Relaxed structures: P4/nmm SrHBr(001) on Pnnm RuSb2(101)

5 cells of SrHBr(001) on 2 of RuSb2(101), with [2-10] along [1-1-1]; the film is strained by +1.6% and +0.5% in the plane and −1.1% along its normal. The learned potential PET-MAD placed the film on the substrate, for up to three pairs of terminations. DFT then relaxed up to 6 Å on each side of the interface, with the rest of the substrate held and the rest of the film rigid, and the same atoms of each slab alone.

The interface (30 Br, 30 H, 32 Ru, 64 Sb and 30 Sr atoms), relaxed in r2SCAN+rVV10:
186
Lattice="6.6964 6.7652 0 -6.6964 6.7652 0 0 0 56" pbc="T T F"
Sb 2.377 2.922 6.536
Sb -5.718 6.298 6.544
Sb 0.979 6.298 6.544
Sb 2.377 9.687 6.536
Ru 0.081 3.941 7.094
Ru -3.424 7.328 7.098
Ru 3.272 7.328 7.098
Ru 0.081 10.707 7.094
Sb -0.964 1.546 7.313
Sb -2.373 4.936 7.307
Sb 4.323 4.936 7.307
Sb -0.964 8.311 7.313
Sb 0.96 4.754 9.334
Sb -4.303 8.145 9.335
Sb 2.394 8.145 9.335
Sb 0.96 11.519 9.334
Ru -0.013 2.309 9.829
Ru -3.334 5.695 9.828
Ru 3.362 5.695 9.828
Ru -0.013 9.074 9.829
Sb -2.395 3.307 10.288
Sb -0.946 6.682 10.288
Sb 5.75 6.682 10.288
Sb -2.395 10.072 10.288
Sb 0.948 3.236 12.104
Sb -4.296 6.618 12.104
Sb 2.4 6.618 12.104
Sb 0.948 10.001 12.104
Ru 0 0.809 12.617
Ru -3.348 4.191 12.617
Ru 3.348 4.191 12.617
Ru 0 7.574 12.617
Sb -0.948 5.147 13.131
Sb -2.4 8.53 13.131
Sb 4.296 8.53 13.131
Sb -0.948 11.912 13.131
Sb 0.948 1.721 14.924
Sb -4.296 5.103 14.924
Sb 2.4 5.103 14.924
Sb 0.948 8.486 14.924
Ru 0 6.059 15.438
Ru -3.348 9.442 15.438
Ru 3.348 9.442 15.438
Ru 0 12.824 15.438
Sb -0.948 3.632 15.951
Sb -2.4 7.015 15.951
Sb 4.296 7.015 15.951
Sb -0.948 10.398 15.951
Sb 2.4 3.589 17.744
Sb -5.748 6.971 17.744
Sb 0.948 6.971 17.744
Sb 2.4 10.354 17.744
Ru 0 4.544 18.258
Ru -3.348 7.927 18.258
Ru 3.348 7.927 18.258
Ru 0 11.31 18.258
Sb -0.948 2.118 18.771
Sb -2.4 5.5 18.771
Sb 4.296 5.5 18.771
Sb -0.948 8.883 18.771
Sb 0.948 5.456 20.565
Sb -4.296 8.839 20.565
Sb 2.4 8.839 20.565
Sb 0.948 12.222 20.565
Ru 0 3.03 21.078
Ru -3.348 6.412 21.078
Ru 3.348 6.412 21.078
Ru 0 9.795 21.078
Sb -2.4 3.985 21.591
Sb -0.948 7.368 21.591
Sb 5.748 7.368 21.591
Sb -2.4 10.751 21.591
Sb 0.957 3.911 23.398
Sb -4.325 7.289 23.394
Sb 2.396 7.306 23.403
Sb 0.962 10.682 23.398
Ru 0.009 1.528 23.888
Ru -3.366 4.909 23.902
Ru 3.323 4.91 23.874
Ru 0.015 8.293 23.904
Sb 5.716 5.857 24.34
Sb -2.404 9.215 24.314
Sb -2.387 2.461 24.415
Sb -0.949 5.826 24.384
Sb 0.956 2.304 26.337
Sb -4.356 5.686 26.341
Sb 2.382 5.691 26.315
Sb 0.995 9.048 26.33
Ru -3.297 10.07 26.533
Ru -0.056 6.685 26.614
Ru 6.6 6.699 26.551
Ru 3.399 10.071 26.617
Sb -2.375 7.694 27.053
Sb -1.011 11.073 27.064
Sb -1.001 4.307 27.182
Sb 4.311 7.672 27.321
Br 0.99 6.474 29.981
Br 2.323 10.523 29.968
Br -0.234 2.364 30.176
Br -3.03 7.753 30.153
Br -1.675 11.78 30.27
Sr -1.657 5.056 31.248
Sr 3.683 7.8 31.177
Sr 2.342 3.725 31.322
Sr -5.683 6.399 31.31
Sr -0.303 9.108 31.306
H -2.35 3.041 32.565
H 0.342 4.422 32.603
H -3.664 5.719 32.597
H 2.99 5.773 32.587
H -0.987 7.081 32.596
H 5.687 7.106 32.595
H -4.998 8.435 32.627
H 1.702 8.454 32.579
H -2.34 9.765 32.626
H 0.375 11.132 32.62
Sr -0.336 2.357 33.907
Sr 1.017 6.428 33.94
Sr -3.001 7.756 33.942
Sr 2.365 10.467 33.942
Sr -1.674 11.836 33.901
Br 2.351 3.708 35.068
Br -1.667 5.061 35.068
Br -5.684 6.414 35.068
Br 3.691 7.767 35.068
Br -0.327 9.12 35.068
Br -0.327 2.355 37.24
Br 1.012 6.414 37.24
Br -3.006 7.767 37.24
Br 2.351 10.473 37.24
Br -1.667 11.826 37.24
Sr 2.351 3.708 38.389
Sr -1.667 5.061 38.389
Sr -5.684 6.414 38.389
Sr 3.691 7.767 38.389
Sr -0.327 9.12 38.389
H -2.336 3.032 39.736
H 0.342 4.385 39.736
H -3.675 5.738 39.736
H 3.021 5.738 39.736
H -0.997 7.091 39.736
H 5.699 7.091 39.736
H -5.015 8.444 39.736
H 1.682 8.444 39.736
H -2.336 9.797 39.736
H 0.342 11.15 39.736
Sr -0.327 2.355 41.082
Sr 1.012 6.414 41.082
Sr -3.006 7.767 41.082
Sr 2.351 10.473 41.082
Sr -1.667 11.826 41.082
Br 2.351 3.708 42.231
Br -1.667 5.061 42.231
Br -5.684 6.414 42.231
Br 3.691 7.767 42.231
Br -0.327 9.12 42.231
Br -0.327 2.355 44.403
Br 1.012 6.414 44.403
Br -3.006 7.767 44.403
Br 2.351 10.473 44.403
Br -1.667 11.826 44.403
Sr 2.344 3.71 45.561
Sr -1.674 5.063 45.561
Sr -5.692 6.416 45.561
Sr 3.683 7.769 45.561
Sr -0.334 9.122 45.561
H -2.338 3.038 46.894
H 0.338 4.385 46.894
H -3.68 5.738 46.894
H 3.019 5.744 46.894
H -0.998 7.097 46.894
H 5.695 7.091 46.894
H -5.016 8.45 46.894
H 1.677 8.444 46.894
H -2.341 9.797 46.894
H 0.341 11.156 46.894
Sr -0.329 2.358 48.211
Sr 1.011 6.418 48.211
Sr -3.007 7.771 48.211
Sr 2.35 10.477 48.211
Sr -1.668 11.83 48.211
Br 2.349 3.713 49.468
Br -1.669 5.066 49.468
Br -5.687 6.419 49.468
Br 3.688 7.772 49.468
Br -0.33 9.125 49.468

The strained slab of P4/nmm SrHBr(001) alone (30 Br, 30 H and 30 Sr atoms), relaxed in r2SCAN+rVV10:
90
Lattice="6.6964 6.7652 0 -6.6964 6.7652 0 0 0 33.6" pbc="T T F"
Br -0.342 2.349 7.077
Br 0.998 6.408 7.074
Br -3.02 7.761 7.074
Br 2.337 10.469 7.075
Br -1.682 11.822 7.073
Sr 2.337 3.705 8.328
Sr -1.681 5.058 8.329
Sr -5.698 6.41 8.325
Sr 3.676 7.763 8.328
Sr -0.341 9.117 8.326
H -2.35 3.025 9.643
H 0.326 4.379 9.645
H -3.692 5.733 9.644
H 3.008 5.731 9.646
H -1.01 7.084 9.645
H 5.683 7.087 9.644
H -5.028 8.437 9.644
H 1.666 8.441 9.644
H -2.353 9.793 9.643
H 0.329 11.143 9.643
Sr -0.342 2.349 10.969
Sr 0.998 6.409 10.971
Sr -3.021 7.762 10.971
Sr 2.338 10.468 10.971
Sr -1.681 11.821 10.97
Br 2.337 3.699 12.127
Br -1.681 5.052 12.127
Br -5.699 6.405 12.127
Br 3.676 7.758 12.127
Br -0.342 9.111 12.127
Br -0.342 2.346 14.299
Br 0.998 6.405 14.299
Br -3.02 7.758 14.299
Br 2.337 10.464 14.299
Br -1.681 11.817 14.299
Sr 2.337 3.699 15.448
Sr -1.681 5.052 15.448
Sr -5.699 6.405 15.448
Sr 3.676 7.758 15.448
Sr -0.342 9.111 15.448
H -2.35 3.022 16.794
H 0.328 4.375 16.794
H -3.69 5.728 16.794
H 3.007 5.728 16.794
H -1.011 7.081 16.794
H 5.685 7.081 16.794
H -5.029 8.434 16.794
H 1.667 8.434 16.794
H -2.35 9.787 16.794
H 0.328 11.14 16.794
Sr -0.342 2.346 18.14
Sr 0.998 6.405 18.14
Sr -3.02 7.758 18.14
Sr 2.337 10.464 18.14
Sr -1.681 11.817 18.14
Br 2.337 3.699 19.29
Br -1.681 5.052 19.29
Br -5.699 6.405 19.29
Br 3.676 7.758 19.29
Br -0.342 9.111 19.29
Br -0.342 2.346 21.461
Br 0.998 6.405 21.461
Br -3.02 7.758 21.461
Br 2.337 10.464 21.461
Br -1.681 11.817 21.461
Sr 2.33 3.701 22.62
Sr -1.688 5.054 22.62
Sr -5.706 6.407 22.62
Sr 3.669 7.76 22.62
Sr -0.349 9.113 22.62
H -2.352 3.028 23.953
H 0.324 4.375 23.952
H -3.694 5.728 23.952
H 3.005 5.734 23.953
H -1.013 7.087 23.953
H 5.681 7.081 23.952
H -5.03 8.44 23.953
H 1.663 8.434 23.952
H -2.355 9.787 23.952
H 0.327 11.146 23.953
Sr -0.343 2.349 25.27
Sr 0.996 6.408 25.27
Sr -3.022 7.761 25.27
Sr 2.336 10.467 25.27
Sr -1.682 11.82 25.27
Br 2.335 3.703 26.527
Br -1.683 5.056 26.527
Br -5.701 6.41 26.527
Br 3.674 7.763 26.527
Br -0.344 9.116 26.527
